Relaxed structures: Au4Al with Sn on 1 of 4 Al sites

The cell and atoms relaxed within their starting symmetry. The learned potential PET-MAD chose the sites of any additives.

The crystal (Al3Au16Sn), relaxed in r2SCAN:
{"group": "R3", "cell": {"a": 9.988, "c": 12.13}, "sites": [["Al", "9b", 0.1275, 0.7471, 0.5614], ["Au", "3a", 0, 0, 0.9361], ["Au", "9b", 0.0032, 0.8263, 0.129], ["Au", "9b", 0.0179, 0.4271, 0.6254], ["Au", "9b", 0.0307, 0.5841, 0.0194], ["Au", "9b", 0.0637, 0.1968, 0.7369], ["Au", "9b", 0.1777, 0.479, 0.1782], ["Sn", "3a", 0, 0, 0.3132]]}
